Relaxed structures: R-3m Sb2Te3(0001) on P21 HfZrO4(001) [ferroelectric hafnia (100)]

5 cells of Sb2Te3(0001) on 3 of HfZrO4(001), with [10-10] along [110]; the film is strained by +0.1% and −3.7% in the plane and +2.0% along its normal. The learned potential PET-MAD placed the film on the substrate, for up to three pairs of terminations. DFT then relaxed up to 6 Å on each side of the interface, with the rest of the substrate held and the rest of the film rigid, and the same atoms of each slab alone.

The interface (24 Hf, 96 O, 30 Sb, 45 Te and 24 Zr atoms), relaxed in r2SCAN+rVV10:
219
Lattice="5.0394 5.0603 0 -10.0787 5.0603 0 0 0 64.8" pbc="T T F"
O -0.033 1.251 6.518
O -5.072 6.311 6.518
O -0.033 6.311 6.518
O -7.528 3.938 6.693
O -2.488 3.938 6.693
O 2.551 3.938 6.693
Zr -1.22 2.526 7.476
Zr -6.26 7.587 7.476
Zr -1.22 7.587 7.476
Zr -8.858 5.111 7.626
Zr -3.819 5.111 7.626
Zr 1.22 5.111 7.626
O -2.753 1.614 8.329
O -7.792 6.674 8.329
O -2.753 6.674 8.329
O -5.121 3.786 8.599
O -0.081 3.786 8.599
O -5.121 8.847 8.599
O -0.124 1.265 9.123
O -5.163 6.325 9.123
O -0.124 6.325 9.123
O -7.767 4.186 9.447
O -2.727 4.186 9.447
O 2.312 4.186 9.447
Hf -3.839 2.529 10.054
Hf 1.201 2.529 10.054
Hf -3.839 7.589 10.054
Hf -6.219 5.081 10.371
Hf -1.18 5.081 10.371
Hf 3.86 5.081 10.371
O -2.212 1.747 10.947
O -7.251 6.807 10.947
O -2.212 6.807 10.947
O -4.85 3.791 11.357
O 0.189 3.791 11.357
O -4.85 8.852 11.357
O 0.182 1.266 11.673
O -4.858 6.327 11.673
O 0.182 6.327 11.673
O -7.185 4.362 12.16
O -2.145 4.362 12.16
O 2.894 4.362 12.16
Zr -1.181 2.51 12.69
Zr -6.22 7.57 12.69
Zr -1.181 7.57 12.69
Zr -8.904 5.04 13.021
Zr -3.864 5.04 13.021
Zr 1.175 5.04 13.021
O -2.9 1.832 13.551
O -7.939 6.892 13.551
O -2.9 6.892 13.551
O -5.237 3.784 14.094
O -0.197 3.784 14.094
O -5.237 8.844 14.094
O -0.206 1.252 14.264
O -5.246 6.313 14.264
O -0.206 6.313 14.264
O -7.906 4.335 14.789
O -2.866 4.335 14.789
O 2.173 4.335 14.789
Hf -3.876 2.516 15.311
Hf 1.164 2.516 15.311
Hf -3.876 7.576 15.311
Hf -6.208 5.046 15.647
Hf -1.168 5.046 15.647
Hf 3.871 5.046 15.647
O -2.177 1.805 16.169
O -7.217 6.865 16.169
O -2.177 6.865 16.169
O -4.837 3.782 16.694
O 0.202 3.782 16.694
O -4.837 8.843 16.694
O 0.193 1.254 16.864
O -4.846 6.314 16.864
O 0.193 6.314 16.864
O -7.183 4.362 17.407
O -2.144 4.362 17.407
O 2.895 4.362 17.407
Zr -1.18 2.51 17.937
Zr -6.219 7.57 17.937
Zr -1.18 7.57 17.937
Zr -8.902 5.04 18.267
Zr -3.863 5.04 18.267
Zr 1.176 5.04 18.267
O -2.899 1.832 18.798
O -7.938 6.892 18.798
O -2.899 6.892 18.798
O -5.236 3.784 19.341
O -0.196 3.784 19.341
O -5.236 8.844 19.341
O -0.205 1.252 19.51
O -5.245 6.313 19.51
O -0.205 6.313 19.51
O -7.905 4.335 20.036
O -2.865 4.335 20.036
O 2.174 4.335 20.036
Hf -3.874 2.516 20.558
Hf 1.165 2.516 20.558
Hf -3.874 7.576 20.558
Hf -6.206 5.046 20.893
Hf -1.167 5.046 20.893
Hf 3.872 5.046 20.893
O -2.176 1.805 21.415
O -7.216 6.865 21.415
O -2.176 6.865 21.415
O -4.84 3.79 21.898
O 0.198 3.791 21.898
O -4.841 8.851 21.896
O 0.171 1.255 22.193
O -4.87 6.313 22.201
O 0.17 6.313 22.2
O -7.207 4.308 22.63
O -2.168 4.31 22.637
O 2.872 4.311 22.638
Zr -1.192 2.535 23.221
Zr -6.234 7.595 23.222
Zr -1.195 7.595 23.22
Zr -8.875 5.038 23.506
Zr -3.835 5.037 23.516
Zr 1.204 5.04 23.516
O -2.807 1.705 24.105
O -7.846 6.763 24.102
O -2.807 6.76 24.102
O -5.138 3.767 24.473
O -0.096 3.771 24.472
O -5.137 8.831 24.468
O -0.116 1.226 24.999
O -5.154 6.28 25.026
O -0.114 6.281 25.015
O -7.744 4.107 25.234
O -2.707 4.114 25.265
O 2.337 4.109 25.268
Hf -3.811 2.552 25.924
Hf 1.227 2.552 25.918
Hf -3.806 7.617 25.914
Hf -6.25 4.996 26.137
Hf -1.201 5.013 26.148
Hf 3.847 5.021 26.137
O -2.487 1.376 26.83
O -7.533 6.425 26.828
O -2.482 6.448 26.831
O -5.051 3.706 27.047
O -0.013 3.701 27.045
O -5.027 8.787 27.038
Te -0.36 1.593 29.559
Te -3.352 4.686 29.588
Te 0.596 5.739 29.572
Te -6.454 7.729 29.627
Te -2.406 8.765 29.572
Sb -2.736 2.358 31.288
Sb 1.319 3.336 31.331
Sb -1.702 6.382 31.289
Sb -4.748 9.429 31.271
Sb -5.763 5.38 31.359
Te -5.016 3.066 33.322
Te -1.017 4.086 33.327
Te 3.02 5.078 33.324
Te -8.054 6.107 33.303
Te -4.026 7.109 33.36
Sb -0.294 1.762 35.337
Sb -7.349 3.786 35.337
Sb -3.317 4.798 35.337
Sb 0.714 5.81 35.337
Sb -6.341 7.834 35.337
Te -2.637 2.449 37.071
Te 1.395 3.461 37.071
Te -5.66 5.485 37.071
Te -1.629 6.497 37.071
Te -4.653 9.534 37.071
Te -5.031 3.066 40.165
Te -0.999 4.078 40.165
Te 3.032 5.09 40.165
Te -8.054 6.102 40.165
Te -4.023 7.114 40.165
Sb -0.313 1.73 41.897
Sb -7.368 3.754 41.897
Sb -3.337 4.766 41.897
Sb 0.695 5.778 41.897
Sb -6.36 7.802 41.897
Te -2.658 2.422 43.907
Te 1.373 3.434 43.907
Te -5.682 5.459 43.907
Te -1.65 6.471 43.907
Te -4.674 9.507 43.907
Sb -4.997 3.111 45.919
Sb -0.966 4.123 45.919
Sb 3.066 5.135 45.919
Sb -8.021 6.147 45.919
Sb -3.989 7.159 45.919
Te -0.285 1.775 47.653
Te -7.34 3.799 47.653
Te -3.309 4.811 47.653
Te 0.723 5.823 47.653
Te -6.332 7.847 47.653
Te -2.679 2.391 50.747
Te 1.353 3.403 50.747
Te -5.703 5.427 50.747
Te -1.671 6.439 50.747
Te -4.695 9.475 50.747
Sb -5.016 3.079 52.479
Sb -0.985 4.091 52.479
Sb 3.046 5.104 52.479
Sb -8.04 6.116 52.479
Sb -4.009 7.128 52.479
Te -0.286 1.77 54.483
Te -7.341 3.794 54.483
Te -3.309 4.806 54.483
Te 0.722 5.818 54.483
Te -6.333 7.842 54.483
Sb -2.609 2.479 56.491
Sb 1.422 3.491 56.491
Sb -5.633 5.515 56.491
Sb -1.601 6.527 56.491
Sb -4.625 9.563 56.491
Te -4.944 3.175 58.218
Te -0.912 4.187 58.218
Te 3.119 5.199 58.218
Te -7.967 6.211 58.218
Te -3.936 7.223 58.218

The strained slab of R-3m Sb2Te3(0001) alone (30 Sb and 45 Te atoms), relaxed in r2SCAN+rVV10:
75
Lattice="5.0394 5.0603 0 -10.0787 5.0603 0 0 0 43.2" pbc="T T F"
Te -0.398 1.64 7.293
Te -3.424 4.677 7.289
Te 0.611 5.691 7.292
Te -6.448 7.712 7.288
Te -2.417 8.724 7.291
Sb -2.726 2.341 9.015
Sb 1.304 3.354 9.016
Sb -5.753 5.376 9.013
Sb -1.721 6.388 9.014
Sb -4.744 9.422 9.015
Te -5.06 3.049 11.023
Te -1.028 4.06 11.026
Te 3.003 5.072 11.027
Te -8.084 6.082 11.026
Te -4.052 7.096 11.027
Sb -0.322 1.738 13.031
Sb -7.377 3.762 13.031
Sb -3.345 4.774 13.031
Sb 0.686 5.787 13.031
Sb -6.369 7.811 13.031
Te -2.665 2.426 14.765
Te 1.367 3.438 14.765
Te -5.688 5.462 14.765
Te -1.657 6.474 14.765
Te -4.681 9.51 14.765
Te -5.059 3.042 17.859
Te -1.027 4.054 17.859
Te 3.004 5.066 17.859
Te -8.082 6.078 17.859
Te -4.051 7.09 17.859
Sb -0.341 1.707 19.592
Sb -7.396 3.731 19.592
Sb -3.365 4.743 19.592
Sb 0.667 5.755 19.592
Sb -6.388 7.779 19.592
Te -2.686 2.399 21.602
Te 1.345 3.411 21.602
Te -5.71 5.435 21.602
Te -1.678 6.447 21.602
Te -4.702 9.484 21.602
Sb -5.025 3.088 23.613
Sb -0.994 4.1 23.613
Sb 3.038 5.112 23.613
Sb -8.049 6.124 23.613
Sb -4.017 7.136 23.613
Te -0.313 1.751 25.347
Te -7.368 3.775 25.347
Te -3.337 4.787 25.347
Te 0.695 5.799 25.347
Te -6.36 7.824 25.347
Te -2.707 2.368 28.441
Te 1.325 3.38 28.441
Te -5.731 5.404 28.441
Te -1.699 6.416 28.441
Te -4.723 9.452 28.441
Sb -5.044 3.056 30.174
Sb -1.013 4.068 30.174
Sb 3.018 5.08 30.174
Sb -8.068 6.092 30.174
Sb -4.037 7.104 30.174
Te -0.314 1.746 32.177
Te -7.369 3.771 32.177
Te -3.337 4.783 32.177
Te 0.694 5.795 32.177
Te -6.361 7.819 32.177
Sb -2.637 2.455 34.185
Sb 1.394 3.467 34.185
Sb -5.661 5.492 34.185
Sb -1.629 6.504 34.185
Sb -4.653 9.54 34.185
Te -4.972 3.152 35.912
Te -0.94 4.164 35.912
Te 3.091 5.176 35.912
Te -7.995 6.188 35.912
Te -3.964 7.2 35.912
